Relaxed structures: Fm-3m SnTe(100) on R-3m GeSb2Te4(0001)

5 cells of SnTe(100) on 6 of GeSb2Te4(0001), with [011] along [1-210]; the film is strained by −1.2% and −4.9% in the plane and +0.2% along its normal. The learned potential PET-MAD placed the film on the substrate, for up to three pairs of terminations. DFT then relaxed up to 6 Å on each side of the interface, with the rest of the substrate held and the rest of the film rigid, and the same atoms of each slab alone.

The interface (12 Ge, 24 Sb, 35 Sn and 83 Te atoms), relaxed in r2SCAN+rVV10:
154
Lattice="4.2598 0 0 0 22.1347 0 0 0 60.48" pbc="T T F"
Te 0.002 2.46 6.834
Te 2.132 6.149 6.834
Te 0.002 9.838 6.834
Te 2.132 13.527 6.834
Te 0.002 17.216 6.834
Te 2.132 20.906 6.834
Sb 2.136 1.232 8.533
Sb 0.006 4.921 8.533
Sb 2.136 8.61 8.533
Sb 0.006 12.299 8.533
Sb 2.136 15.988 8.533
Sb 0.006 19.677 8.533
Te 0.001 0.002 10.543
Te 2.131 3.692 10.543
Te 0.001 7.381 10.543
Te 2.131 11.07 10.543
Te 0.001 14.759 10.543
Te 2.131 18.448 10.543
Ge 0 2.459 12.2
Ge 2.13 6.149 12.2
Ge 0 9.838 12.2
Ge 2.13 13.527 12.2
Ge 0 17.216 12.2
Ge 2.13 20.905 12.2
Te 2.13 1.23 13.889
Te 0 4.919 13.889
Te 2.13 8.608 13.889
Te 0 12.297 13.889
Te 2.13 15.986 13.889
Te 0 19.675 13.889
Sb 0 0 15.897
Sb 2.13 3.689 15.897
Sb 0 7.378 15.897
Sb 2.13 11.067 15.897
Sb 0 14.757 15.897
Sb 2.13 18.446 15.897
Te 0 2.459 17.597
Te 2.13 6.149 17.597
Te 0 9.838 17.597
Te 2.13 13.527 17.597
Te 0 17.216 17.597
Te 2.13 20.905 17.597
Te 2.13 1.23 20.553
Te 0 4.919 20.553
Te 2.13 8.608 20.553
Te 0 12.297 20.553
Te 2.13 15.986 20.553
Te 0 19.675 20.553
Sb 0 0 22.253
Sb 2.13 3.689 22.253
Sb 0 7.378 22.253
Sb 2.13 11.067 22.253
Sb 0 14.757 22.253
Sb 2.13 18.446 22.253
Te 0 2.459 24.261
Te 2.13 6.149 24.261
Te 0 9.838 24.261
Te 2.13 13.527 24.261
Te 0 17.216 24.261
Te 2.13 20.905 24.261
Ge 2.13 1.23 25.95
Ge 0 4.919 25.95
Ge 2.13 8.608 25.95
Ge 0 12.297 25.95
Ge 2.13 15.986 25.95
Ge 0 19.675 25.95
Te 0.005 0.001 27.643
Te 2.122 11.054 27.615
Te 0.007 14.741 27.602
Te 2.122 18.436 27.578
Te 2.126 3.675 27.674
Te 0.002 7.37 27.677
Sb 0.002 17.228 29.541
Sb 0.003 2.428 29.648
Sb 0.005 9.878 29.616
Sb 2.123 13.552 29.619
Sb 2.126 20.885 29.632
Sb 2.12 6.174 29.679
Te 2.115 8.658 31.345
Te 2.113 16.007 31.252
Te 0.011 19.621 31.332
Te 2.118 1.129 31.358
Te 0.004 4.898 31.404
Te 0.014 12.356 31.361
Sn 0.215 0.406 34.632
Te 2.343 2.632 34.724
Sn 0.214 4.817 34.749
Te 2.342 6.999 34.708
Sn 0.214 9.217 34.66
Te 2.336 11.443 34.674
Sn 0.212 13.653 34.678
Sn 0.212 18.097 34.693
Te 2.335 20.314 34.686
Te 2.345 15.873 34.81
Te 0.208 0.391 37.685
Sn 2.338 2.605 37.723
Sn 2.338 7.015 37.718
Te 0.208 9.229 37.703
Sn 2.337 11.446 37.688
Te 0.208 13.655 37.741
Te 0.208 18.095 37.739
Sn 2.337 20.312 37.691
Te 0.207 4.81 37.818
Sn 2.339 15.873 37.763
Sn 0.209 0.381 40.96
Te 2.339 2.594 40.96
Sn 0.209 4.808 40.96
Te 2.339 7.021 40.96
Sn 0.209 9.235 40.96
Te 2.339 11.448 40.96
Sn 0.209 13.662 40.96
Te 2.339 15.875 40.96
Sn 0.209 18.088 40.96
Te 2.339 20.302 40.96
Te 0.209 0.381 44.136
Sn 2.339 2.594 44.136
Te 0.209 4.808 44.136
Sn 2.339 7.021 44.136
Te 0.209 9.235 44.136
Sn 2.339 11.448 44.136
Te 0.209 13.662 44.136
Sn 2.339 15.875 44.136
Te 0.209 18.088 44.136
Sn 2.339 20.302 44.136
Sn 0.209 0.381 47.311
Te 2.339 2.594 47.311
Sn 0.209 4.808 47.311
Te 2.339 7.021 47.311
Sn 0.209 9.235 47.311
Te 2.339 11.448 47.311
Sn 0.209 13.662 47.311
Te 2.339 15.875 47.311
Sn 0.209 18.088 47.311
Te 2.339 20.302 47.311
Te 0.214 0.367 50.522
Te 0.214 4.794 50.522
Te 0.214 9.221 50.522
Te 0.214 13.648 50.522
Te 0.214 18.075 50.522
Sn 2.344 2.586 50.587
Sn 2.344 7.013 50.587
Sn 2.344 11.44 50.587
Sn 2.344 15.867 50.587
Sn 2.344 20.294 50.587
Sn 0.188 0.408 53.511
Sn 0.188 4.835 53.511
Sn 0.188 9.262 53.511
Sn 0.188 13.689 53.511
Sn 0.188 18.116 53.511
Te 2.315 2.615 53.65
Te 2.315 7.042 53.65
Te 2.315 11.468 53.65
Te 2.315 15.895 53.65
Te 2.315 20.322 53.65

The strained slab of Fm-3m SnTe(100) alone (35 Sn and 35 Te atoms), relaxed in r2SCAN+rVV10:
70
Lattice="4.2598 0 0 0 22.1347 0 0 0 33.6" pbc="T T F"
Te 2.336 2.599 7.314
Te 2.335 7.026 7.314
Te 2.335 11.453 7.313
Te 2.336 15.88 7.313
Te 2.336 20.307 7.313
Sn 0.205 0.395 7.445
Sn 0.205 4.821 7.446
Sn 0.205 9.248 7.445
Sn 0.205 13.675 7.445
Sn 0.205 18.102 7.445
Sn 2.336 2.597 10.341
Sn 2.336 7.024 10.341
Sn 2.336 11.451 10.341
Sn 2.336 15.877 10.341
Sn 2.336 20.305 10.341
Te 0.206 0.38 10.436
Te 0.206 4.807 10.436
Te 0.206 9.233 10.436
Te 0.206 13.66 10.436
Te 0.206 18.087 10.436
Sn 0.208 0.38 13.628
Te 2.338 2.594 13.628
Sn 0.208 4.808 13.628
Te 2.338 7.021 13.628
Sn 0.208 9.234 13.628
Te 2.338 11.448 13.628
Sn 0.208 13.661 13.628
Te 2.338 15.875 13.628
Sn 0.208 18.088 13.628
Te 2.338 20.302 13.628
Te 0.208 0.38 16.803
Sn 2.338 2.594 16.803
Te 0.208 4.808 16.803
Sn 2.338 7.021 16.803
Te 0.208 9.234 16.803
Sn 2.338 11.448 16.803
Te 0.208 13.661 16.803
Sn 2.338 15.875 16.803
Te 0.208 18.088 16.803
Sn 2.338 20.302 16.803
Sn 0.208 0.38 19.978
Te 2.338 2.594 19.978
Sn 0.208 4.808 19.978
Te 2.338 7.021 19.978
Sn 0.208 9.234 19.978
Te 2.338 11.448 19.978
Sn 0.208 13.661 19.978
Te 2.338 15.875 19.978
Sn 0.208 18.088 19.978
Te 2.338 20.302 19.978
Te 0.214 0.367 23.19
Te 0.214 4.794 23.19
Te 0.214 9.221 23.19
Te 0.214 13.648 23.19
Te 0.214 18.075 23.19
Sn 2.343 2.586 23.255
Sn 2.343 7.013 23.255
Sn 2.343 11.44 23.255
Sn 2.343 15.867 23.255
Sn 2.343 20.294 23.255
Sn 0.188 0.408 26.179
Sn 0.188 4.835 26.179
Sn 0.188 9.262 26.179
Sn 0.188 13.689 26.179
Sn 0.188 18.116 26.179
Te 2.314 2.615 26.317
Te 2.314 7.041 26.317
Te 2.314 11.468 26.317
Te 2.314 15.895 26.317
Te 2.314 20.322 26.317
